Relaxed point defects in BaHgS2 (Pmc21)

Each is one defect in a periodic cell, named by the atoms that it adds and removes. Nearby atoms may have rearranged, and its site needn't be the most stable one. Unless it was free, the lattice is the bulk crystal's, which may come from another functional.

Ba in place of one S atom (Ba17Hg16S31, charge +3, atomic moments summing to 0.6 μB), relaxed in r2SCAN:
64
Lattice="-8.5492 0 7.3983 8.5492 0 7.3983 0 14.6595 0" pbc="T T T"
S 0.286 0.428 0.522
Hg -0.145 5.236 0.562
Ba -2.042 13.14 2.129
Ba 2.152 13.116 2.172
S 0.023 6.814 2.279
S 0.028 10.736 2.28
Hg -0.435 2.068 2.772
S -4.099 14.511 4.058
Hg 4.261 9.48 4.225
S 0.059 14.562 4.153
S 4.251 14.578 4.201
Ba -2.183 5.776 4.331
Hg -4.223 9.541 4.27
Hg 0.002 9.53 4.28
Ba 2.119 6.003 4.592
S 0.04 3.89 5.825
S 4.21 3.875 5.805
Hg -0.246 12.684 5.796
S -4.258 7.85 5.908
S -0.049 7.883 5.947
S 4.306 7.893 5.943
S -4.358 3.922 5.977
Hg -4.363 12.87 5.963
Ba 2.118 1.373 6.069
Ba -2.18 1.493 6.061
Hg 4.305 12.171 6.211
Ba 6.448 1.518 6.265
S -6.452 11.595 6.427
S 2 11.601 6.422
S 6.598 11.595 6.445
S -2.273 11.516 6.46
Hg 0.049 5.161 7.828
Hg -4.092 5.346 7.842
S -0.069 0.073 7.885
S -4.394 0.319 7.894
Hg 4.24 5.124 7.85
S 4.262 14.65 7.869
Ba -6.432 8.862 8.087
Ba 2.119 8.874 8.147
Ba -2.143 8.839 8.151
Ba 6.418 8.875 8.152
Ba -6.175 2.643 8.504
Hg 4.136 1.915 9.411
Hg 0.064 2.026 9.379
S -2.128 3.47 9.477
S 6.156 3.468 9.464
S 4.241 6.81 9.525
Ba -2.2 13.019 9.512
S -0.009 6.765 9.558
S -4.319 10.703 9.64
Ba 2.103 13.083 9.608
S -4.311 6.796 9.663
S -0.023 10.718 9.708
S 4.303 10.768 9.671
S 2.109 3.255 10.009
Hg -3.333 1.633 10.302
S -0.268 14.604 11.448
Hg -0.053 9.516 11.713
Ba -2.106 5.774 11.799
Ba 2.135 5.906 11.788
Ba 2.117 1.397 12.63
S -0.035 7.816 13.335
Hg 0.14 13.02 13.342
S 0.143 3.895 13.447

Ba in place of one S atom (Ba17Hg16S31, charge -1, atomic moments summing to 0.6 μB), loosely relaxed in r2SCAN:
64
Lattice="-8.5492 0 7.3983 8.5492 0 7.3983 0 14.6595 0" pbc="T T T"
S 0.037 0.244 0.351
Hg -0.93 4.16 1.052
Ba -2.11 13.242 2.035
Ba 2.143 13.16 1.994
S 0.103 6.464 2.151
Hg 0.899 2.022 2.307
S -0.004 10.741 2.305
S -2.427 3.195 2.729
S -4.263 14.455 3.999
S 0.015 14.5 4.035
S 4.272 14.356 4.096
Hg 4.272 9.444 4.247
Hg 0.006 9.54 4.316
Hg -4.348 9.567 4.367
Ba -2.175 5.779 4.539
Ba 2.12 6.043 4.656
Ba -6.437 1.428 5.601
Ba -2.208 1.543 5.721
Hg -0.095 12.662 5.734
Ba 2.153 1.366 5.833
Ba 6.433 1.467 5.752
S -4.42 3.852 5.777
Hg 4.284 12.504 5.829
S 0.183 3.893 5.871
Hg -4.305 12.767 5.872
S 4.242 3.934 5.97
S -4.342 7.843 5.982
S -0.018 7.927 6.017
S 4.315 7.933 6.061
S -6.429 11.472 6.368
S -2.178 11.463 6.415
S 6.445 11.486 6.522
S 2.063 11.556 6.486
S -4.304 0.219 7.727
S -0.046 0.208 7.734
S 4.288 0.199 7.756
Hg 0.293 5.136 7.922
Hg -2.62 5.208 7.945
Hg 4.233 5.147 7.996
Ba -5.998 4.704 8.236
Ba -2.202 8.75 8.211
Ba 6.487 8.764 8.235
Ba -6.444 8.859 8.194
Ba 2.15 8.922 8.214
Hg -0.328 2 9.429
Hg 3.95 2.038 9.38
Ba -2.176 13.172 9.406
Ba 2.114 13.159 9.461
S 0.135 6.825 9.625
S 4.291 6.83 9.65
S -4.288 10.738 9.679
S -0.049 10.731 9.705
S 4.316 10.745 9.727
Hg -4.689 1.887 9.796
S -4.437 6.883 9.799
S 1.858 3.181 10.039
S -2.382 3.102 10.261
S -0.058 14.426 11.395
Hg -0.003 9.556 11.743
Ba 2.156 5.809 11.79
Ba -2.133 5.84 11.863
Hg -0.008 12.809 13.342
S 0.012 7.844 13.36
S 0.034 4.01 13.581

Ba in place of one S atom (Ba17Hg16S31, charge -3, atomic moments summing to 0.6 μB), relaxed in r2SCAN:
64
Lattice="-8.5492 0 7.3983 8.5492 0 7.3983 0 14.6595 0" pbc="T T T"
S 0.037 0.202 0.364
Ba -2.102 13.214 2.037
Ba 2.136 13.186 2.025
S 0.189 6.74 2.312
S 0.001 10.735 2.284
Hg 0.616 2.023 2.411
S -1.908 3.001 2.771
S -4.223 14.393 4.028
S 0.013 14.395 4.102
S 4.263 14.395 4.103
Hg -4.34 9.524 4.338
Hg 0.018 9.468 4.258
Hg 4.253 9.464 4.253
Ba -2.15 5.707 4.46
Ba 2.136 6.024 4.674
Ba -6.412 1.389 5.6
Ba -2.187 1.516 5.764
Ba 6.458 1.519 5.77
Ba 2.138 1.357 5.886
S -4.409 3.863 5.931
S 0.156 3.879 5.86
S 4.116 3.879 5.851
Hg -0.062 12.609 5.866
Hg 4.331 12.612 5.871
S -4.323 7.809 5.954
S -0.031 7.925 6.03
S 4.306 7.926 6.031
Hg -4.269 12.78 5.978
S -6.414 11.459 6.383
S -2.17 11.432 6.513
S 6.442 11.439 6.523
S 2.136 11.54 6.534
S -4.314 0.201 7.765
S -0.048 0.198 7.778
S 4.317 0.205 7.782
Hg -2.795 5.227 7.872
Hg 0.051 5.192 7.881
Hg 4.252 5.198 7.873
Hg 7.085 5.228 7.874
Ba -6.395 4.672 8.232
Ba -2.207 8.7 8.229
Ba 6.478 8.7 8.227
Ba -6.416 8.852 8.188
Ba 2.136 8.89 8.223
Ba -2.174 13.211 9.436
Hg -0.161 2.106 9.501
Hg 4.424 2.117 9.51
Ba 2.138 13.194 9.469
S -4.46 6.755 9.721
S 0.102 6.83 9.656
S 4.173 6.835 9.655
S -4.279 10.737 9.681
S -0.039 10.731 9.717
S 4.313 10.731 9.716
Hg -4.894 2.02 9.822
S 2.128 3.016 10.017
S -2.371 3.002 10.17
S -0.055 14.395 11.427
Ba 2.14 5.685 11.734
Hg 0.067 9.525 11.738
Ba -2.122 5.707 11.861
S 0.14 3.866 13.349
S 0.046 7.808 13.351
Hg -0.01 12.776 13.369

Hg in place of one S atom (Ba16Hg17S31, charge +2), relaxed in r2SCAN:
64
Lattice="-8.5492 0 7.3983 8.5492 0 7.3983 0 14.6595 0" pbc="T T T"
S 0.099 0.271 0.37
Hg 0.004 5.184 0.591
Hg -0.815 1.853 1.843
Hg 2.134 2.995 2.113
Ba -2.126 13.105 2.097
Ba 2.134 13.163 2.144
S 0.036 6.773 2.31
S 0.005 10.724 2.322
S -2.364 3.253 2.893
S 0.019 14.526 4.048
S 4.251 14.526 4.045
S -4.267 14.408 4.059
Hg -4.268 9.519 4.332
Hg 0.004 9.542 4.345
Hg 4.27 9.54 4.344
Ba -2.128 5.892 4.538
Ba 2.137 5.909 4.58
Ba -6.415 1.485 5.626
Ba -2.148 1.451 5.699
Ba 6.418 1.451 5.704
Hg -4.27 12.571 5.736
Hg -0.006 12.651 5.697
Hg 4.284 12.653 5.694
Ba 2.136 1.384 5.916
S -4.271 3.942 6.017
S 0.038 3.901 5.962
S 4.234 3.904 5.963
S -4.277 7.871 6.006
S 0.009 7.879 6.006
S 4.265 7.877 6.006
S 2.139 11.543 6.417
S -2.115 11.519 6.46
S 6.389 11.522 6.464
S -6.411 11.568 6.554
S -0.086 0.19 7.795
S 4.358 0.19 7.796
S -4.376 0.269 7.767
Hg 0.044 5.134 7.974
Hg 4.234 5.137 7.974
Hg -4.282 5.188 7.992
Ba -2.14 8.84 8.203
Ba 6.413 8.842 8.203
Ba -6.412 8.861 8.202
Ba 2.134 8.858 8.197
Hg -3.472 1.849 9.243
Hg 4.085 1.957 9.448
Hg 0.176 1.954 9.453
Ba -2.149 13.097 9.491
Ba 2.137 13.151 9.456
S -4.31 6.777 9.71
S -0.007 6.783 9.656
S 4.286 6.786 9.656
S -4.281 10.725 9.722
S 0.003 10.721 9.722
S 4.273 10.722 9.721
S 2.132 3.256 10.198
S -1.923 3.249 10.289
S -0.013 14.406 11.457
Hg -0.005 9.514 11.729
Ba -2.144 5.892 11.932
Ba 2.139 5.887 11.891
Hg -0.002 12.566 13.134
S -0.009 3.94 13.411
S 0.001 7.87 13.406

Hg in place of one S atom (Ba16Hg17S31, charge +4), relaxed in r2SCAN:
64
Lattice="-8.5492 0 7.3983 8.5492 0 7.3983 0 14.6595 0" pbc="T T T"
Hg -0.001 5.201 0.463
Hg -0.022 0.437 0.78
S 0 6.782 2.185
S 0.005 10.671 2.244
Ba -2.215 12.887 2.429
Ba 2.21 12.907 2.4
Hg -0.003 2.786 2.682
S -2.339 3.162 2.709
S 2.333 3.162 2.719
S -0.004 0.017 3.936
Hg -4.34 9.438 4.186
Hg 4.335 9.447 4.191
Hg -0.005 9.461 4.247
S -4.333 14.429 4.182
S 4.317 14.432 4.178
Ba -2.164 5.856 4.421
Ba 2.163 5.861 4.417
Ba -6.371 1.611 5.697
Ba 6.36 1.615 5.684
Hg 0.015 12.932 5.737
Ba -2.164 1.524 5.865
Ba 2.163 1.529 5.865
S -0.002 3.89 5.886
S 4.261 3.934 5.947
S -0.003 7.811 5.903
S -4.296 7.861 5.905
S 4.294 7.861 5.904
S -4.266 3.928 5.952
Hg -4.307 12.459 5.988
Hg 4.303 12.499 5.99
S -2.057 11.554 6.175
S 2.064 11.557 6.213
S -6.514 11.682 6.626
S 6.498 11.675 6.635
S -4.471 0.056 7.82
S 4.492 0.055 7.84
S 0.004 0.178 7.781
Hg 0.001 5.138 7.874
Hg -4.29 5.141 7.957
Hg 4.297 5.14 7.955
Ba -6.413 8.795 8.09
Ba -2.119 8.8 8.058
Ba 2.118 8.793 8.065
Ba 6.41 8.793 8.095
Ba -2.098 13.132 9.463
Ba 2.099 13.121 9.462
Hg -4.144 1.712 9.616
Hg 4.13 1.705 9.636
Hg -0.009 2.006 9.551
S -4.265 6.818 9.597
S 0.001 6.754 9.573
S 4.27 6.812 9.598
S -4.181 10.687 9.607
S -0.003 10.737 9.586
S 4.178 10.68 9.604
S -2.183 3.125 10.051
S 2.171 3.121 10.054
S -0.003 14.557 11.49
Hg -0.002 9.489 11.565
Ba -2.142 5.844 11.791
Ba 2.146 5.844 11.793
Hg -0.016 12.774 13.193
S -0.003 3.898 13.319
S -0.002 7.882 13.262

Hg in place of one S atom (Ba16Hg17S31, charge -2), loosely relaxed in r2SCAN:
64
Lattice="-8.5492 0 7.3983 8.5492 0 7.3983 0 14.6595 0" pbc="T T T"
S -0.036 0.259 0.345
Hg 0.654 4.847 0.895
Ba -2.131 13.183 2.033
Ba 2.137 13.279 2.011
Hg -0.373 2.066 2.225
S -0.076 6.935 2.279
S 0.012 10.771 2.279
Hg 2.129 2.938 2.502
S -2.482 3.191 2.809
S -4.293 14.45 4.037
S -0.025 14.406 4.068
S 4.3 14.389 4.072
Hg 4.274 9.45 4.222
Hg -0.006 9.461 4.23
Hg -4.271 9.57 4.317
Ba 2.138 5.952 4.363
Ba -2.149 5.839 4.473
Ba 2.139 1.375 5.737
Ba -2.184 1.538 5.721
Ba 6.453 1.534 5.724
Ba -6.412 1.615 5.724
Hg -0.019 12.537 5.715
Hg 4.324 12.529 5.733
S 0.076 3.924 5.919
S 4.195 3.924 5.919
Hg -4.274 12.762 5.886
S -4.207 4.022 5.999
S -4.275 7.892 5.955
S 0.022 7.879 5.979
S 4.242 7.877 5.982
S -2.165 11.465 6.449
S -6.403 11.516 6.472
S 2.146 11.506 6.493
S 6.467 11.473 6.476
S -0.002 0.15 7.706
S 4.276 0.15 7.709
S -4.236 0.251 7.744
Hg 0.054 5.101 7.974
Hg 4.223 5.103 7.972
Ba -6.417 8.809 8.186
Ba -2.15 8.802 8.18
Ba 2.131 8.837 8.19
Ba 6.417 8.8 8.176
Hg -4.956 4.845 8.289
Hg 0.15 1.921 9.382
Hg 4.096 1.919 9.387
Ba -2.139 13.181 9.428
Ba 2.136 13.158 9.459
Hg -3.924 2.049 9.641
S 0.036 6.788 9.636
S 4.24 6.789 9.635
S -4.195 6.93 9.676
S -0.01 10.742 9.682
S 4.284 10.742 9.68
S -4.284 10.768 9.67
S 2.124 3.267 10.067
S -1.815 3.186 10.217
S 0.011 14.446 11.437
Hg -0.01 9.567 11.714
Ba -2.126 5.84 11.87
Ba 2.14 5.805 11.953
Hg 0.026 12.755 13.274
S -0.072 4.023 13.399
S -0.007 7.889 13.352

Hg in place of one S atom (Ba16Hg17S31, charge -4), loosely relaxed in r2SCAN:
64
Lattice="-8.5492 0 7.3983 8.5492 0 7.3983 0 14.6595 0" pbc="T T T"
S -0.039 0.27 0.333
Hg 0.666 4.885 0.885
Ba -2.148 13.165 2.03
Ba 2.14 13.292 2.012
Hg -0.368 2.119 2.111
S -0.073 6.958 2.325
S 0.059 10.786 2.259
Hg 2.141 2.976 2.541
S -2.468 3.203 2.811
S -4.318 14.453 4.023
S -0.019 14.453 4.043
S 4.299 14.429 4.052
Hg 4.256 9.447 4.192
Hg 0.013 9.462 4.205
Ba 2.132 5.997 4.377
Ba -2.165 5.892 4.492
Ba 2.142 1.389 5.736
Ba -2.188 1.533 5.693
Ba 6.458 1.529 5.698
Ba -6.413 1.624 5.723
Hg -0.019 12.585 5.699
Hg 4.336 12.565 5.72
Hg -4.254 12.671 5.776
S 0.077 3.919 5.883
S 4.197 3.926 5.882
S -4.197 3.984 5.995
S -4.14 7.829 5.994
S 0.059 7.918 5.992
S 4.207 7.915 5.994
S 2.148 11.544 6.411
S -2.143 11.542 6.476
S 6.46 11.555 6.514
S -6.4 11.604 6.559
S 0.003 0.196 7.709
S 4.269 0.194 7.713
S -4.232 0.26 7.729
Hg 0.026 5.109 7.931
Hg 4.254 5.114 7.93
Ba -6.421 8.757 8.058
Ba -2.14 8.836 8.176
Ba 6.413 8.835 8.178
Hg -4.965 4.894 8.27
Ba 2.128 8.94 8.272
Hg 0.175 1.956 9.398
Hg 4.079 1.953 9.402
Ba 2.138 13.056 9.422
Ba -2.125 13.16 9.417
Hg -3.913 2.077 9.53
S 0.032 6.762 9.609
S 4.241 6.766 9.611
S -4.33 10.777 9.643
S -0.127 10.777 9.618
S 4.4 10.774 9.615
S -4.196 6.959 9.727
S 2.126 3.289 10.143
S -1.829 3.195 10.221
S 0.036 14.452 11.416
Hg 3.483 9.338 11.548
Hg 0.762 9.345 11.553
Ba -2.103 5.892 11.89
Ba 2.132 5.917 12.015
Hg 0.017 12.681 13.173
S -0.083 3.985 13.403
S -0.146 7.837 13.388

Hg in place of one S atom (Ba16Hg17S31, charge +1, atomic moments summing to 0.5 μB), relaxed in r2SCAN:
64
Lattice="-8.5492 0 7.3983 8.5492 0 7.3983 0 14.6595 0" pbc="T T T"
S 0.038 0.238 0.342
Hg 0.016 5.085 0.667
Hg -0.535 2.016 1.898
Hg 2.127 3.102 2.149
Ba -2.121 13.158 2.067
Ba 2.137 13.194 2.074
S 0.027 6.781 2.313
S 0.005 10.74 2.32
S -2.382 3.224 2.865
S -4.267 14.405 4.047
S 0.029 14.512 4.037
S 4.242 14.513 4.036
Hg -4.267 9.528 4.337
Hg 4.271 9.55 4.343
Hg 0.003 9.552 4.344
Ba -2.137 5.863 4.529
Ba 2.132 5.927 4.588
Ba -2.148 1.448 5.711
Ba 6.418 1.448 5.705
Ba -6.412 1.452 5.657
Hg -0.001 12.645 5.688
Hg 4.278 12.647 5.689
Hg -4.264 12.603 5.765
Ba 2.138 1.381 5.89
S -4.27 3.933 6.013
S 0.042 3.898 5.968
S 4.228 3.902 5.966
S -4.276 7.866 6.002
S 0.002 7.887 6.01
S 4.269 7.884 6.008
S 2.139 11.526 6.423
S -6.41 11.52 6.498
S -2.11 11.505 6.452
S 6.387 11.51 6.457
S -4.312 0.231 7.738
S -0.05 0.174 7.77
S 4.325 0.175 7.77
Hg 0.038 5.107 8.001
Hg 4.237 5.113 7.996
Hg -4.284 5.098 8.059
Ba -2.139 8.838 8.208
Ba 6.418 8.839 8.206
Ba -6.418 8.851 8.203
Ba 2.132 8.861 8.21
Hg -3.77 2.012 9.315
Hg 0.141 1.948 9.44
Hg 4.122 1.947 9.442
Ba -2.155 13.156 9.461
Ba 2.138 13.152 9.453
S -4.299 6.781 9.715
S 0 6.785 9.659
S 4.278 6.787 9.66
S -4.281 10.737 9.715
S -0.011 10.733 9.722
S 4.286 10.731 9.72
S 2.132 3.221 10.184
S -1.904 3.222 10.257
S -0.011 14.401 11.446
Hg -0.008 9.525 11.734
Ba -2.127 5.861 11.928
Ba 2.135 5.857 11.898
Hg -0.005 12.588 13.149
S -0.008 3.928 13.409
S 0 7.866 13.402

Hg in place of one S atom (Ba16Hg17S31, charge +3, atomic moments summing to 0.7 μB), loosely relaxed in r2SCAN:
64
Lattice="-8.5492 0 7.3983 8.5492 0 7.3983 0 14.6595 0" pbc="T T T"
Hg -0.002 5.2 0.477
Hg -0.02 0.447 0.762
S -0.001 6.787 2.196
S 0.005 10.675 2.265
Ba -2.217 12.905 2.413
Ba 2.216 12.924 2.385
Hg -0.002 2.791 2.675
S -2.338 3.174 2.723
S 2.333 3.172 2.732
S -0.001 0 3.908
Hg -4.335 9.448 4.207
Hg 4.33 9.452 4.21
S -4.33 14.423 4.159
S 4.32 14.425 4.155
Hg -0.002 9.472 4.271
Ba -2.16 5.846 4.429
Ba 2.159 5.852 4.425
Ba -6.366 1.598 5.662
Ba 6.358 1.599 5.651
Hg 0.015 12.893 5.705
Ba -2.165 1.497 5.841
Ba 2.164 1.498 5.843
S 0 3.889 5.902
S -0.006 7.806 5.915
S -4.297 7.856 5.916
S 4.291 7.855 5.916
S -4.259 3.931 5.963
S 4.255 3.935 5.961
Hg -4.326 12.454 5.976
Hg 4.325 12.487 5.97
S -2.064 11.538 6.194
S 2.074 11.542 6.233
S -6.525 11.642 6.638
S 6.512 11.637 6.649
S -4.474 0.055 7.794
S 4.49 0.056 7.812
S 0 0.177 7.759
Hg 0.002 5.137 7.892
Hg -4.285 5.135 7.974
Hg 4.288 5.134 7.974
Ba -6.42 8.802 8.104
Ba -2.118 8.821 8.068
Ba 2.11 8.813 8.069
Ba 6.415 8.8 8.104
Ba 2.095 13.15 9.448
Hg -0.006 2.024 9.496
Ba -2.096 13.156 9.453
Hg -4.136 1.74 9.559
Hg 4.124 1.735 9.579
S -4.264 6.824 9.606
S 0.001 6.768 9.581
S 4.267 6.82 9.608
S -4.181 10.687 9.622
S -0.003 10.743 9.613
S 4.175 10.679 9.618
S -2.171 3.137 10.074
S 2.16 3.136 10.077
S 0 14.558 11.497
Hg -0.005 9.497 11.593
Ba -2.142 5.832 11.795
Ba 2.144 5.831 11.797
Hg -0.015 12.78 13.19
S -0.004 3.897 13.333
S -0.003 7.868 13.273

Hg in place of one S atom (Ba16Hg17S31, charge -1, atomic moments summing to 0.5 μB), relaxed in r2SCAN:
64
Lattice="-8.5492 0 7.3983 8.5492 0 7.3983 0 14.6595 0" pbc="T T T"
S -0.032 0.247 0.342
Hg 0.372 4.891 0.844
Ba -2.128 13.186 2.04
Ba 2.137 13.267 2.017
Hg -0.376 2.097 2.096
Hg 2.129 3.09 2.315
S -0.019 6.88 2.289
S 0.011 10.768 2.302
S -2.461 3.183 2.844
S -4.287 14.419 4.037
S 4.274 14.446 4.053
S 0.002 14.457 4.051
Hg -4.269 9.549 4.321
Hg -0.005 9.518 4.292
Hg 4.274 9.512 4.289
Ba -2.145 5.834 4.492
Ba 2.131 5.95 4.463
Ba -6.411 1.53 5.704
Ba -2.174 1.495 5.715
Ba 6.442 1.496 5.713
Hg -0.011 12.592 5.698
Hg 4.303 12.587 5.708
Ba 2.141 1.386 5.786
S 0.06 3.912 5.942
S 4.211 3.918 5.938
Hg -4.264 12.701 5.852
S -4.247 3.982 5.987
S -4.277 7.877 5.971
S 0.009 7.885 5.994
S 4.258 7.882 5.996
S -2.134 11.472 6.447
S 2.143 11.502 6.449
S -6.406 11.521 6.49
S 6.427 11.481 6.468
S -4.242 0.237 7.741
S -0.007 0.154 7.721
S 4.283 0.154 7.723
Hg 0.039 5.093 7.996
Hg 4.235 5.098 7.99
Hg -4.657 4.892 8.24
Ba -6.421 8.83 8.192
Ba -2.151 8.811 8.195
Ba 6.43 8.813 8.194
Ba 2.128 8.851 8.203
Hg 0.143 1.921 9.402
Hg 4.108 1.918 9.408
Ba 2.137 13.149 9.448
Ba -2.146 13.185 9.435
Hg -3.924 2.083 9.517
S 0.02 6.787 9.647
S 4.257 6.788 9.646
S -4.252 6.874 9.688
S -0.016 10.739 9.694
S 4.289 10.735 9.693
S -4.284 10.76 9.694
S 2.127 3.234 10.115
S -1.831 3.185 10.239
S 0.006 14.416 11.437
Hg -0.011 9.546 11.715
Ba -2.12 5.836 11.891
Ba 2.135 5.816 11.928
Hg 0.008 12.691 13.238
S -0.031 3.979 13.385
S -0.004 7.878 13.368
